Relaxed structures from a DFT study of interstitial H near the interface of amorphous SiO2 on amorphous InGaZnO4 (model 2)

They can include metastable forms and reference structures, such as a clean host or a free molecule. Learned potentials proposed many of the starting structures, and made any amorphous part.

A periodic cell (Ga20HIn20O150Si35Zn20, net moment 1 μB), relaxed in r2SCAN:
246
Lattice="11 0 0 0 11 0 0 0 26.7144" pbc="T T T"
O 4.774 3.204 0.007
In 0.016 9.055 0.039
In 8.468 5.857 0.13
O 3.529 9.071 0.114
Zn 9.057 1.188 0.246
O 7.022 1.506 0.191
Zn 10.771 3.537 0.625
O 7.259 4.018 0.582
O 6.723 6.955 0.72
O 6.828 9.529 0.899
Zn 5.933 0.219 0.997
O 9.775 10.561 0.985
Ga 2.572 10.527 1.087
Zn 2.698 7.576 1.232
O 9.744 7.808 1.248
O 3.997 6.257 1.682
O 4.259 0.049 1.783
O 9.587 2.427 1.795
Zn 2.392 2.552 1.757
O 1.47 9.184 1.804
O 1.071 4.076 2.024
O 1.657 0.847 2.145
O 9.139 5.353 2.106
In 8.522 9.262 2.257
Zn 10.746 6.608 2.358
Zn 10.602 0.743 2.454
In 7.953 3.472 2.602
In 5.768 6.678 2.579
O 1.534 6.851 2.939
O 3.569 3.329 3
In 2.883 5.258 3.179
O 6.666 2.031 3.374
O 7.521 7.673 3.433
Ga 4.629 10.276 3.456
O 9.002 10.845 3.544
Ga 1.685 8.607 3.629
O 6.811 5.105 3.652
O 3.595 8.766 3.68
O 6.435 10.226 3.745
In 0.119 3.62 3.818
Ga 8.547 6.022 3.846
Zn 4.885 2.415 4.027
Zn 1.988 0.823 4.23
O 0.239 1.645 4.261
Ga 7.429 0.705 4.444
O 9.205 4.108 4.411
O 4.503 6.277 4.406
O 10.118 6.807 4.409
O 3.927 0.641 4.476
O 0.989 10.025 4.623
O 1.614 4.657 5.079
Zn 6.963 8.723 5.097
Zn 10.143 0.114 5.159
Ga 5.793 5.19 5.34
Ga 3.794 7.745 5.423
O 1.873 7.793 5.546
O 4.644 3.667 5.618
O 8.704 1.394 5.665
O 5.082 9.06 5.941
Ga 2.842 3.613 6.095
In 0.285 6.368 6.11
O 6.752 6.824 6.119
O 8.389 9.601 6.093
O 6.238 0.998 6.24
O 2.483 1.79 6.281
In 9.101 3.318 6.438
O 7.085 4.293 6.424
In 4.351 0.128 6.518
Ga 1.18 9.471 6.462
O 0.048 10.948 6.938
O 4.111 6.681 6.994
O 9.601 5.376 7.079
Zn 7.928 0.462 7.301
Zn 6.203 2.733 7.261
O 0.012 3.01 7.309
Ga 7.818 5.876 7.304
O 2.759 9.912 7.287
Ga 0.986 1.448 7.363
Zn 5.645 7.832 7.463
O 10.963 8.327 7.478
Ga 9.171 8.907 7.56
O 2.805 4.131 7.886
O 8.089 2.359 8.136
O 1.215 6.176 8.153
Ga 3.107 6.02 8.333
Zn 0.773 4.292 8.489
O 8.376 7.484 8.458
O 4.511 0.626 8.627
O 8.498 10.202 8.767
Zn 3.444 2.524 8.917
O 1.766 1.466 9.044
O 5.435 3.058 9.019
O 7.21 5.369 9.025
O 5.508 8.746 9.072
In 3.621 9.748 9.192
Ga 0.768 7.792 9.256
O 2.707 7.762 9.599
Ga 8.664 2.742 9.822
O 4.221 5.705 9.8
Ga 8.802 6.13 9.812
Ga 5.74 4.653 9.871
Zn 10.013 10.604 9.976
O 10.042 1.55 10.053
O 0.619 9.512 10.082
In 7.248 8.931 10.173
O 9.39 4.401 10.316
O 10.567 6.885 10.399
In 5.293 1.307 10.523
Ga 0.765 2.044 10.454
O 1.208 3.905 10.458
O 3.734 2.682 10.976
O 7.436 2.096 11.114
Ga 3.801 7.067 11.1
O 3.583 10.668 11.103
O 8.067 7.122 11.223
O 6.249 10.53 11.306
Zn 10.915 5.05 11.391
O 8.938 9.721 11.483
Ga 2.808 4.041 11.697
O 6.058 4.709 11.687
O 5.431 7.748 11.816
In 1.66 10.114 11.826
O 0.808 1.022 11.955
In 7.859 0.385 12.316
O 3.118 5.768 12.282
In 9.773 7.892 12.333
O 2.855 8.393 12.355
In 4.702 9.587 12.573
Zn 6.816 3.28 12.688
In 6.823 6.324 12.724
O 0.044 6.097 13.009
O 1.748 3.6 13.106
Zn 1.788 7.039 13.198
O 6.094 1.67 13.373
O 0.301 8.967 13.373
O 7.945 4.479 13.784
H 4.407 5.963 13.765
In 1.023 1.788 13.868
O 8.294 7.355 13.914
O 10.236 3.084 14.027
O 1.925 10.856 14.033
O 8.223 10.934 14.212
O 5.218 6.214 14.267
O 5.028 10.49 14.329
Si 5.297 1.03 14.646
In 0.753 4.733 14.575
Si 0.807 9.872 14.649
Si 8.982 3.758 14.79
O 3.879 1.851 14.88
O 1.817 6.453 15.208
O 10.668 10.909 15.194
O 3.777 8.112 15.444
Si 8.03 7.774 15.461
O 6.442 8.129 15.548
Si 9.089 10.56 15.474
O 1.573 3.01 15.597
Si 5.113 7.236 15.589
O 8.182 2.789 15.781
O 9.867 4.826 15.823
O 9.019 8.981 15.832
O 1.307 8.956 15.87
Si 3.116 2.707 16.017
O 6.11 1.224 16.061
Si 2.321 7.723 16.09
O 3.966 4.073 16.232
O 8.255 6.63 16.588
Si 7.543 1.607 16.688
O 8.578 0.371 16.762
O 5.045 6.35 16.916
Si 9.315 5.587 17.207
O 2.961 1.886 17.392
Si 4.704 4.859 17.43
O 2.527 7.516 17.662
O 6.09 4.214 17.868
O 10.46 6.313 18.088
O 7.465 2.113 18.22
O 8.642 4.502 18.163
O 0.652 0.8 18.341
Si 1.958 1.772 18.64
Si 7.363 3.654 18.67
O 3.723 4.86 18.694
O 1.392 3.197 19.166
Si 2.548 7.931 19.228
O 9.877 9.768 19.26
Si 10.823 0.078 19.549
O 2.974 9.462 19.482
Si 10.809 6.577 19.682
O 2.911 1.1 19.765
O 1.081 7.557 19.773
O 3.604 7.057 20.061
Si 3.788 5.467 20.195
O 9.876 1.154 20.325
O 7.274 3.791 20.259
O 0.09 5.136 20.385
O 9.646 7.429 20.436
Si 2.572 10.689 20.471
Si 1.228 3.979 20.584
Si 9.276 9.004 20.608
O 0.973 10.619 20.608
O 5.212 5.274 20.865
O 2.602 4.735 21.001
O 7.686 9.082 20.961
Si 6.431 4.435 21.48
O 0.952 2.852 21.714
Si 9.38 0.614 21.784
O 9.826 10.004 21.819
O 7.76 0.569 21.888
O 3.235 10.698 21.915
Si 7.226 10.046 22.219
O 5.8 3.215 22.315
O 7.321 5.444 22.333
O 5.635 9.913 22.302
O 10.043 1.533 22.926
Si 4.392 10.643 23.022
Si 0.473 2.278 23.15
O 8.789 7.437 23.35
O 9.647 5.037 23.402
O 4.914 1.075 23.553
Si 8.275 5.902 23.554
Si 5.302 2.627 23.71
O 7.848 9.771 23.696
O 1.394 1.238 24.012
O 3.942 3.368 24.239
O 0.5 3.508 24.177
O 0.977 6.022 24.284
O 3.798 9.839 24.276
Si 8.877 8.7 24.367
Si 10.807 4.915 24.496
O 6.473 2.89 24.807
O 3.28 7.298 24.834
O 10.327 9.186 24.806
O 7.612 5.672 24.976
Si 4.009 8.659 25.349
Si 2.078 6.374 25.416
O 5.608 8.411 25.429
Si 1.216 1.282 25.645
Si 3.466 3.531 25.773
O 8.176 8.24 25.779
O 10.273 4.918 26.046
O 2.736 4.954 25.971
O 10.801 1.862 26.173
O 1.54 10.819 26.249
O 2.396 2.353 26.271
Si 6.393 2.968 26.431
Si 6.755 8.306 26.537
O 1.323 7.179 26.596

A periodic cell (Ga20HIn20O150Si35Zn20, charge -1), relaxed in r2SCAN:
246
Lattice="11 0 0 0 11 0 0 0 26.7144" pbc="T T T"
In 8.393 5.77 0.094
In 10.981 9.052 0.086
Zn 9.019 1.175 0.238
O 6.975 1.447 0.168
O 3.514 9.057 0.167
O 7.24 3.948 0.538
Zn 10.725 3.524 0.616
O 6.716 6.903 0.759
O 6.788 9.483 0.914
Zn 5.898 0.177 1.021
O 9.732 10.567 1.005
Ga 2.535 10.535 1.116
Zn 2.642 7.569 1.244
O 9.723 7.839 1.319
Zn 2.344 2.563 1.73
O 3.949 6.254 1.68
O 4.218 0.061 1.804
O 9.525 2.426 1.78
O 1.422 9.194 1.814
O 1.008 4.084 2.017
O 9.07 5.339 2.094
O 1.616 0.865 2.161
In 8.475 9.256 2.29
Zn 10.687 6.58 2.375
Zn 10.552 0.75 2.457
In 7.884 3.448 2.598
In 5.706 6.676 2.596
O 3.544 3.353 2.932
O 1.48 6.853 2.93
In 2.828 5.259 3.186
O 6.587 2.016 3.365
O 7.456 7.659 3.46
Ga 4.549 10.278 3.478
O 6.736 5.084 3.639
Ga 1.606 8.607 3.644
O 8.918 10.853 3.552
O 3.511 8.775 3.697
O 6.355 10.215 3.745
In 0.044 3.642 3.804
Ga 8.474 5.998 3.844
Zn 4.8 2.419 4.017
O 0.141 1.666 4.235
Zn 1.899 0.86 4.286
O 9.125 4.091 4.406
O 4.42 6.281 4.403
O 10.057 6.753 4.417
O 3.846 0.651 4.493
Ga 7.339 0.698 4.462
O 0.896 10.041 4.612
O 1.528 4.671 5.06
Zn 6.873 8.706 5.115
Zn 10.065 0.133 5.16
Ga 5.705 5.164 5.331
Ga 3.695 7.739 5.445
O 1.768 7.8 5.535
O 4.534 3.673 5.576
O 8.626 1.395 5.664
O 5.01 9.041 5.938
Ga 2.739 3.655 6.133
In 0.209 6.359 6.141
O 6.627 6.76 6.104
O 8.295 9.6 6.092
O 6.176 0.984 6.215
O 2.32 1.842 6.256
In 9.024 3.299 6.446
O 7.01 4.249 6.402
In 4.296 0.099 6.508
Ga 1.065 9.514 6.459
O 10.972 0.014 6.927
O 3.968 6.685 7.003
O 9.504 5.359 7.095
O 2.673 9.913 7.24
Zn 7.866 0.432 7.308
Zn 6.145 2.705 7.268
Ga 7.702 5.832 7.318
Ga 0.868 1.53 7.418
O 10.886 3.082 7.433
O 10.84 8.354 7.422
Zn 5.547 7.775 7.473
Ga 9.018 8.867 7.583
O 2.78 4.165 7.887
O 8.025 2.309 8.147
O 1.033 6.117 8.166
Ga 2.944 6.017 8.354
O 8.142 7.447 8.36
O 4.395 0.668 8.549
Zn 0.086 4.494 8.78
O 8.362 10.163 8.781
Zn 3.318 2.566 8.867
O 5.378 3.095 8.982
O 7.167 5.269 9.049
O 5.39 8.786 9.014
O 1.655 1.482 9.084
Ga 0.637 7.861 9.209
In 3.513 9.755 9.161
O 2.549 7.773 9.464
Ga 8.563 2.718 9.846
O 4.147 5.784 9.8
Ga 8.687 6.185 9.819
Ga 5.636 4.667 9.914
O 0.487 9.623 10.018
Zn 9.802 10.61 10.042
O 9.954 1.546 10.15
O 9.456 4.404 10.172
O 10.281 7.128 10.185
In 7.004 8.929 10.285
In 5.224 1.38 10.417
Ga 0.682 2.052 10.518
O 1.027 3.895 10.749
O 3.672 2.741 10.838
O 3.494 10.724 11.007
O 7.31 2.16 11.118
Ga 3.714 7.107 11.121
O 7.858 7.119 11.191
O 6.069 10.641 11.231
O 8.699 9.749 11.519
Ga 2.735 4.035 11.654
O 5.936 4.763 11.723
In 1.564 10.215 11.705
O 5.325 7.913 11.802
Zn 10.556 4.681 11.931
O 0.897 1.18 12.097
O 2.728 8.386 12.118
In 9.623 7.974 12.247
O 2.966 5.782 12.261
In 7.544 0.363 12.47
Zn 6.88 3.405 12.706
In 4.426 9.704 12.676
O 10.774 6.347 12.771
In 6.642 6.432 12.804
Zn 1.432 7.217 13.03
O 0.349 9.114 13.327
O 2.482 3.53 13.384
O 6.15 1.86 13.53
O 10.337 3.483 13.623
O 8.057 4.735 13.579
O 2.49 10.547 13.702
O 8.175 7.578 13.839
O 8.917 0.727 13.854
In 0.989 2.16 13.927
O 5.835 10.43 14.047
O 5.184 6.301 14.343
In 3.14 5.186 14.465
Si 1.202 9.963 14.471
Si 9.173 4.109 14.602
Si 5.701 0.9 14.767
O 0.173 0.178 14.887
O 1.943 6.989 14.886
Si 9.54 10.989 15.11
O 4.183 1.127 15.261
O 9.023 9.482 15.332
Si 8.181 8.102 15.372
O 8.337 3.037 15.492
O 1.864 2.44 15.719
Si 5.318 7.169 15.723
O 9.894 5.033 15.753
O 6.618 8.116 15.811
O 4.074 8.205 15.806
O 1.595 9.301 15.883
O 6.675 1.105 16.066
Si 2.481 7.955 16.056
Si 3.369 2.194 16.161
O 4.401 3.497 16.181
H 2.872 5.208 16.165
O 9.256 0.772 16.488
Si 8.049 1.84 16.532
O 8.88 7.227 16.528
O 5.293 6.038 16.888
Si 9.471 5.847 17.096
Si 4.825 4.554 17.353
O 2.376 7.549 17.613
O 3.227 1.689 17.687
O 8.406 5.019 17.989
O 8.094 2.374 18.058
O 6.073 3.876 18.078
O 10.642 6.23 18.154
O 0.774 0.65 18.403
O 3.708 4.675 18.512
Si 7.569 3.794 18.619
Si 2.052 1.637 18.769
O 1.424 3.068 19.2
Si 2.592 7.85 19.18
O 9.863 9.685 19.282
O 3.046 9.366 19.519
Si 10.878 10.946 19.562
Si 10.911 6.502 19.735
O 3.732 6.923 19.828
O 1.205 7.448 19.899
O 2.867 1.001 20.027
Si 3.869 5.33 19.987
O 7.564 3.838 20.24
O 9.97 1.059 20.341
O 0.157 5.053 20.45
O 9.733 7.355 20.487
Si 1.309 3.909 20.58
O 5.318 5.132 20.622
Si 9.308 8.914 20.644
O 0.967 10.38 20.635
Si 2.565 10.513 20.563
O 2.713 4.662 20.899
O 7.714 8.985 21.006
Si 6.548 4.427 21.364
Si 9.423 0.545 21.784
O 1.04 2.826 21.758
O 7.799 0.505 21.873
O 9.831 9.929 21.864
O 3.18 10.415 22.03
Si 7.254 9.991 22.228
O 5.909 3.24 22.26
O 7.292 5.516 22.276
O 5.66 9.88 22.319
O 10.066 1.496 22.918
Si 4.41 10.605 23.034
Si 0.485 2.256 23.153
O 4.865 1.115 23.365
O 9.593 4.992 23.395
O 8.815 7.412 23.39
Si 8.239 5.893 23.527
Si 5.316 2.636 23.612
O 7.835 9.738 23.732
O 1.397 1.224 24.03
O 3.965 3.38 24.18
O 0.466 3.488 24.184
O 0.922 6.017 24.279
Si 8.868 8.676 24.403
O 3.936 9.942 24.419
Si 10.764 4.894 24.481
O 6.462 2.808 24.761
O 3.189 7.382 24.805
O 7.542 5.642 24.934
O 10.303 9.188 24.859
Si 2.037 6.394 25.391
Si 3.998 8.667 25.397
O 5.572 8.291 25.479
Si 1.208 1.283 25.654
Si 3.464 3.543 25.709
O 8.158 8.186 25.808
O 2.752 4.981 25.899
O 10.224 4.901 26.033
O 10.786 1.849 26.187
O 2.377 2.387 26.245
O 1.537 10.827 26.268
Si 6.364 2.907 26.381
O 1.282 7.158 26.599
Si 6.737 8.247 26.566
O 4.759 3.195 26.666

A periodic cell (Ga20HIn20O150Si35Zn20, charge -1), relaxed in r2SCAN:
246
Lattice="11 0 0 0 11 0 0 0 26.7144" pbc="T T T"
In 8.419 5.785 0.087
In 0.017 9.025 0.062
O 3.537 9.043 0.149
Zn 9.039 1.142 0.227
O 7.007 1.44 0.171
O 7.245 3.953 0.531
Zn 10.736 3.5 0.611
O 6.708 6.907 0.723
O 6.846 9.491 0.9
O 9.768 10.532 0.98
Zn 5.958 0.187 1.087
Ga 2.561 10.514 1.099
Zn 2.686 7.562 1.251
O 9.748 7.793 1.275
Zn 2.348 2.537 1.744
O 3.987 6.232 1.674
O 4.245 0.03 1.792
O 9.544 2.394 1.763
O 1.448 9.175 1.803
O 1.022 4.062 2.009
O 1.637 0.832 2.144
O 9.09 5.317 2.072
Zn 10.725 6.545 2.342
In 8.522 9.217 2.27
Zn 10.577 0.721 2.442
In 7.909 3.43 2.575
In 5.743 6.653 2.586
O 3.553 3.32 2.946
O 1.515 6.831 2.905
In 2.858 5.239 3.17
O 6.611 1.969 3.301
O 7.496 7.63 3.439
Ga 4.576 10.235 3.461
O 8.954 10.82 3.522
O 6.768 5.066 3.633
Ga 1.633 8.579 3.631
O 3.542 8.732 3.673
O 6.387 10.185 3.716
In 0.072 3.615 3.806
Ga 8.518 5.97 3.831
Zn 4.84 2.38 3.994
O 0.176 1.635 4.217
Zn 1.932 0.821 4.264
Ga 7.37 0.67 4.423
O 9.143 4.065 4.371
O 4.453 6.254 4.407
O 10.108 6.73 4.375
O 3.88 0.614 4.466
O 0.929 10.011 4.599
O 1.57 4.655 5.019
Zn 10.088 0.102 5.143
Zn 6.913 8.671 5.102
Ga 5.75 5.157 5.327
Ga 3.727 7.712 5.439
O 1.804 7.773 5.517
O 8.651 1.378 5.614
O 4.595 3.637 5.551
O 5.043 9.019 5.904
Ga 2.782 3.614 6.045
In 0.24 6.354 6.131
O 6.66 6.776 6.118
O 8.347 9.575 6.054
O 6.193 0.978 6.182
O 2.375 1.803 6.213
In 9.038 3.292 6.415
O 7.03 4.264 6.413
Ga 1.104 9.491 6.449
In 4.347 0.053 6.477
O 0.007 10.988 6.903
O 9.526 5.365 6.999
O 3.996 6.697 7.027
O 2.722 9.885 7.215
Zn 7.883 0.432 7.268
Zn 6.129 2.722 7.26
O 10.939 3.074 7.325
Ga 7.74 5.847 7.335
Ga 0.902 1.516 7.362
O 10.89 8.33 7.416
Zn 5.567 7.784 7.486
Ga 9.074 8.857 7.55
O 2.836 4.112 7.795
O 7.984 2.307 8.061
O 1.101 6.132 8.172
Ga 2.991 5.912 8.324
O 8.262 7.435 8.385
O 4.45 0.662 8.537
Zn 3.365 2.489 8.733
O 8.405 10.163 8.729
Zn 0.122 4.469 8.75
O 1.762 1.389 9.008
O 5.3 3.099 9.001
O 5.449 8.885 8.972
O 7.114 5.363 9.05
Ga 0.669 7.827 9.238
In 3.509 9.787 9.152
O 2.604 7.814 9.547
Ga 8.589 2.73 9.743
O 4.123 5.696 9.815
O 9.993 1.541 9.916
O 9.458 4.385 9.91
Ga 8.758 6.145 9.856
Ga 5.674 4.661 9.954
O 0.567 9.612 9.965
Zn 9.883 10.603 9.977
In 7.104 8.985 10.214
O 1.232 3.797 10.317
O 10.358 7.112 10.297
In 5.3 1.347 10.394
Ga 0.692 2.031 10.373
O 7.341 2.032 10.93
O 3.483 10.731 11.023
Ga 3.627 7.137 11.054
O 7.911 7.162 11.194
O 4.001 2.83 11.31
O 6.12 10.601 11.327
Ga 2.623 4.061 11.5
O 8.769 9.811 11.467
O 6.2 4.717 11.739
O 5.279 7.854 11.656
In 1.554 10.178 11.738
O 0.753 1.105 11.933
O 2.815 5.831 12.107
In 9.64 7.977 12.277
O 2.748 8.448 12.333
In 7.694 0.539 12.372
In 4.54 9.657 12.556
In 6.607 6.509 12.729
Zn 5.19 3.401 12.878
Zn 0.073 4.642 13.024
O 1.73 3.688 13.082
O 10.821 6.444 13.069
H 7.787 4.083 13.174
Zn 1.582 7.131 13.215
O 0.206 9.174 13.232
O 6.137 1.804 13.491
O 10.163 3.065 13.834
In 1.037 1.845 13.862
O 8.094 4.626 13.918
O 8.1 7.57 13.874
O 2.056 10.857 13.889
O 8.433 0.14 14.178
In 3.672 5.021 14.156
O 5.283 10.451 14.242
O 5.285 6.657 14.349
Si 0.902 9.92 14.517
Si 5.456 0.964 14.733
Si 9.14 3.747 14.883
O 2.349 6.521 15.02
O 4.044 1.702 15.105
O 10.86 10.999 15.174
Si 9.273 10.645 15.416
Si 8.115 7.888 15.466
O 1.619 2.636 15.633
O 1.374 8.874 15.639
O 8.257 2.739 15.747
O 9.201 9.055 15.698
Si 5.266 7.458 15.755
O 3.983 8.441 15.814
O 9.955 4.707 15.92
Si 2.508 7.791 16.026
O 6.618 8.302 15.96
O 6.306 1.05 16.126
Si 3.108 2.511 16.139
O 3.785 4.03 16.349
O 8.475 6.682 16.477
Si 7.711 1.563 16.712
O 8.806 0.383 16.776
O 4.996 6.328 16.912
Si 9.407 5.583 17.18
Si 4.725 4.826 17.421
O 3.083 1.829 17.596
O 6.135 4.091 17.566
O 2.369 7.49 17.606
O 10.512 6.296 18.127
O 7.618 2.137 18.224
O 8.59 4.635 18.196
O 0.68 0.8 18.424
Si 7.343 3.689 18.56
Si 1.988 1.757 18.761
O 3.975 4.754 18.833
O 1.43 3.207 19.221
Si 2.501 7.919 19.155
O 9.848 9.767 19.291
O 2.904 9.465 19.406
Si 10.813 0.06 19.587
Si 10.811 6.562 19.709
O 1.097 7.523 19.837
O 3.629 7.077 19.928
O 2.863 1.083 19.952
O 7.006 3.875 20.112
Si 3.819 5.518 20.246
O 9.875 1.139 20.375
O 0.057 5.122 20.437
O 9.649 7.422 20.464
Si 2.528 10.605 20.504
Si 1.231 4.008 20.618
Si 9.269 8.989 20.636
O 0.931 10.542 20.655
O 2.579 4.82 21.005
O 7.678 9.064 20.996
O 5.139 5.441 21.131
Si 6.379 4.48 21.465
Si 9.38 0.596 21.83
O 0.973 2.877 21.755
O 9.806 9.983 21.866
O 3.201 10.46 21.936
O 7.759 0.549 21.956
O 7.434 5.38 22.25
O 5.804 3.228 22.298
Si 7.232 10.018 22.264
O 5.645 9.874 22.355
O 10.053 1.53 22.957
Si 4.368 10.589 23.023
Si 0.487 2.272 23.17
O 4.819 1.083 23.426
O 9.695 5.001 23.397
O 8.812 7.394 23.353
Si 8.311 5.85 23.516
Si 5.268 2.606 23.66
O 7.847 9.72 23.741
O 1.404 1.212 24.011
O 3.928 3.36 24.225
O 0.531 3.482 24.225
O 0.998 6.003 24.291
O 3.828 9.867 24.35
Si 8.884 8.644 24.385
Si 10.834 4.895 24.509
O 6.441 2.79 24.773
O 3.284 7.3 24.842
O 10.327 9.141 24.831
O 7.602 5.594 24.914
Si 2.094 6.362 25.425
O 5.614 8.378 25.444
Si 4.019 8.649 25.382
Si 1.215 1.254 25.644
Si 3.461 3.508 25.763
O 8.181 8.147 25.788
O 2.754 4.942 25.976
O 10.269 4.907 26.047
O 10.792 1.821 26.166
O 1.548 10.796 26.249
O 2.38 2.341 26.266
Si 6.375 2.892 26.396
Si 6.761 8.264 26.549
O 1.326 7.157 26.6
O 4.766 3.155 26.7

A periodic cell (Ga20HIn20O150Si35Zn20, charge +1), relaxed in r2SCAN:
246
Lattice="11 0 0 0 11 0 0 0 26.7144" pbc="T T T"
O 4.78 3.164 0.018
In 0.034 9.038 0.045
In 8.435 5.774 0.061
Zn 9.057 1.166 0.233
O 7.025 1.453 0.213
O 3.573 9.049 0.165
Zn 10.777 3.511 0.601
O 7.266 3.964 0.557
O 6.738 6.894 0.727
O 6.859 9.474 0.892
Zn 5.927 0.14 0.969
O 9.788 10.553 0.979
Ga 2.58 10.522 1.097
Zn 2.703 7.575 1.25
O 9.782 7.823 1.286
Zn 2.39 2.554 1.728
O 3.994 6.243 1.697
O 4.261 0.058 1.789
O 9.592 2.425 1.795
O 1.478 9.183 1.814
O 1.062 4.094 2.007
O 9.118 5.347 2.075
O 1.659 0.85 2.155
In 8.547 9.238 2.248
Zn 10.764 6.559 2.31
Zn 10.612 0.733 2.425
In 7.94 3.46 2.575
In 5.76 6.676 2.578
O 3.515 3.312 3.037
O 1.521 6.846 2.96
In 2.866 5.253 3.179
O 6.647 2.035 3.365
O 7.501 7.666 3.437
Ga 4.595 10.273 3.457
O 8.981 10.836 3.519
O 6.792 5.097 3.641
Ga 1.663 8.611 3.631
O 3.571 8.762 3.704
O 6.398 10.21 3.747
In 0.092 3.614 3.775
Ga 8.536 6.022 3.803
Zn 4.866 2.401 4.019
Zn 1.962 0.852 4.239
O 0.199 1.651 4.249
Ga 7.415 0.679 4.38
O 9.186 4.108 4.387
O 4.462 6.269 4.432
O 10.097 6.788 4.409
O 3.9 0.636 4.483
O 0.955 10.034 4.616
Zn 10.121 0.124 5.131
O 1.572 4.668 5.072
Zn 6.91 8.704 5.093
Ga 5.773 5.176 5.313
Ga 3.755 7.733 5.454
O 8.649 1.373 5.623
O 4.635 3.655 5.61
O 1.835 7.811 5.554
O 5.049 9.048 5.958
Ga 2.814 3.628 6.083
In 0.301 6.363 6.062
O 6.67 6.801 6.122
O 8.335 9.614 6.062
O 6.183 1.011 6.245
O 2.401 1.817 6.243
In 9.028 3.285 6.368
O 7.075 4.293 6.417
In 4.328 0.103 6.505
Ga 1.131 9.514 6.453
O 0.005 10.995 6.926
O 9.572 5.378 7.095
O 4.004 6.728 7.077
Zn 7.861 0.456 7.25
Zn 6.139 2.749 7.231
Ga 0.911 1.529 7.35
O 10.904 3.062 7.317
Ga 7.759 5.872 7.301
O 2.715 9.929 7.279
Zn 5.586 7.814 7.494
O 10.913 8.357 7.45
Ga 9.115 8.915 7.52
O 2.871 4.112 7.851
O 8.042 2.337 8.109
O 1.112 6.136 8.168
Ga 2.999 5.917 8.348
O 8.268 7.503 8.357
Zn 10.944 4.575 8.513
O 4.44 0.677 8.6
O 8.439 10.217 8.731
Zn 3.379 2.519 8.846
O 1.684 1.504 9.025
O 5.499 3.097 9.03
O 5.448 8.85 9.036
O 7.098 5.434 9.05
Ga 0.67 7.839 9.216
In 3.537 9.783 9.184
O 2.578 7.812 9.607
Ga 8.601 2.756 9.786
Ga 8.661 6.266 9.797
Ga 5.642 4.694 9.918
O 4.066 5.692 9.907
Zn 9.934 10.672 9.936
O 9.453 4.471 10.035
O 9.989 1.597 10.056
O 0.511 9.568 10.056
In 7.146 9.109 10.15
O 10.393 6.973 10.268
In 5.316 1.382 10.423
Ga 0.702 2.13 10.418
O 1.113 3.952 10.695
O 3.755 2.729 10.832
Ga 3.537 7.158 11.148
O 3.462 10.69 11.066
O 7.439 2.175 11.165
O 7.869 7.274 11.165
O 6.152 10.663 11.335
Zn 10.828 5.205 11.427
O 8.819 9.842 11.458
Ga 2.786 4.038 11.585
O 6.084 4.784 11.759
O 5.174 7.899 11.766
In 1.52 10.206 11.796
O 0.896 1.189 11.94
O 2.895 5.798 12.283
In 9.591 8.036 12.331
O 2.665 8.438 12.402
In 7.759 0.427 12.473
In 4.478 9.712 12.615
Zn 6.874 3.352 12.713
In 6.504 6.601 12.663
O 10.748 6.373 12.88
O 2.632 3.468 13.333
Zn 1.405 7.199 13.288
O 0.199 9.126 13.342
O 6.299 1.752 13.559
In 1.167 1.992 13.832
O 10.271 2.896 13.774
O 8.099 7.35 13.846
O 1.963 10.925 13.943
O 8.108 4.299 14.114
O 8.317 10.699 14.244
In 3.356 5.09 14.325
O 5.28 10.471 14.27
O 5.259 6.183 14.426
Si 0.852 9.972 14.609
Si 5.502 0.976 14.773
H 7.584 4.792 14.762
Si 9.396 3.495 14.945
O 4.088 1.714 15.09
O 2.097 6.548 15.096
O 10.725 10.892 15.307
Si 8.127 7.644 15.454
Si 9.193 10.378 15.524
O 4.007 8.234 15.602
O 1.638 2.648 15.696
Si 5.256 7.223 15.729
O 1.452 8.984 15.72
O 8.578 2.431 15.835
O 6.602 8.077 15.817
O 9.231 8.764 15.764
O 10.116 4.533 15.975
Si 2.494 7.82 16.049
Si 3.142 2.485 16.137
O 6.323 1.095 16.163
O 3.874 4.038 16.229
O 8.411 6.354 16.377
Si 7.773 1.4 16.791
O 8.628 0.041 16.88
O 5.014 6.264 17.005
Si 9.469 5.412 17.185
Si 4.782 4.732 17.446
O 3.158 1.871 17.613
O 6.194 3.995 17.553
O 2.485 7.541 17.616
O 10.481 6.272 18.104
O 8.665 4.468 18.204
O 7.653 2.016 18.276
O 0.738 0.763 18.414
Si 7.389 3.573 18.59
Si 2.03 1.737 18.764
O 3.984 4.628 18.818
O 1.44 3.174 19.213
Si 2.556 7.896 19.192
O 9.901 9.742 19.29
O 2.981 9.422 19.488
Si 10.864 0.035 19.59
Si 10.821 6.539 19.691
O 1.123 7.484 19.789
O 2.917 1.058 19.937
O 3.666 6.988 19.899
O 7.035 3.806 20.121
Si 3.837 5.432 20.232
O 9.924 1.118 20.369
O 0.069 5.095 20.406
O 9.676 7.405 20.454
Si 2.576 10.599 20.537
Si 1.232 3.974 20.611
Si 9.299 8.974 20.634
O 0.979 10.525 20.661
O 2.588 4.772 20.995
O 7.707 9.051 20.987
O 5.164 5.361 21.098
Si 6.415 4.434 21.471
Si 9.411 0.579 21.823
O 0.978 2.854 21.753
O 7.79 0.535 21.937
O 9.838 9.965 21.862
O 3.223 10.511 21.982
O 7.458 5.367 22.228
O 5.852 3.194 22.325
O 5.664 9.874 22.346
Si 7.254 10.008 22.251
O 10.07 1.51 22.961
Si 4.408 10.591 23.051
Si 0.499 2.259 23.175
O 8.834 7.383 23.344
O 9.712 4.99 23.39
O 4.878 1.066 23.496
Si 8.328 5.841 23.5
Si 5.308 2.597 23.694
O 7.862 9.708 23.734
O 1.422 1.208 24.024
O 3.962 3.356 24.243
O 0.547 3.475 24.226
O 1.011 6.002 24.303
Si 8.905 8.636 24.372
O 3.859 9.857 24.367
Si 10.849 4.889 24.502
O 6.473 2.803 24.811
O 10.344 9.141 24.822
O 7.611 5.584 24.896
O 3.291 7.295 24.867
Si 2.101 6.356 25.441
O 5.633 8.351 25.446
Si 4.041 8.638 25.392
Si 1.234 1.256 25.651
Si 3.483 3.511 25.773
O 8.21 8.13 25.784
O 2.763 4.936 25.994
O 10.283 4.905 26.045
O 10.816 1.829 26.188
O 2.406 2.337 26.285
O 1.559 10.795 26.261
Si 6.39 2.902 26.426
Si 6.787 8.242 26.538
O 1.335 7.149 26.625
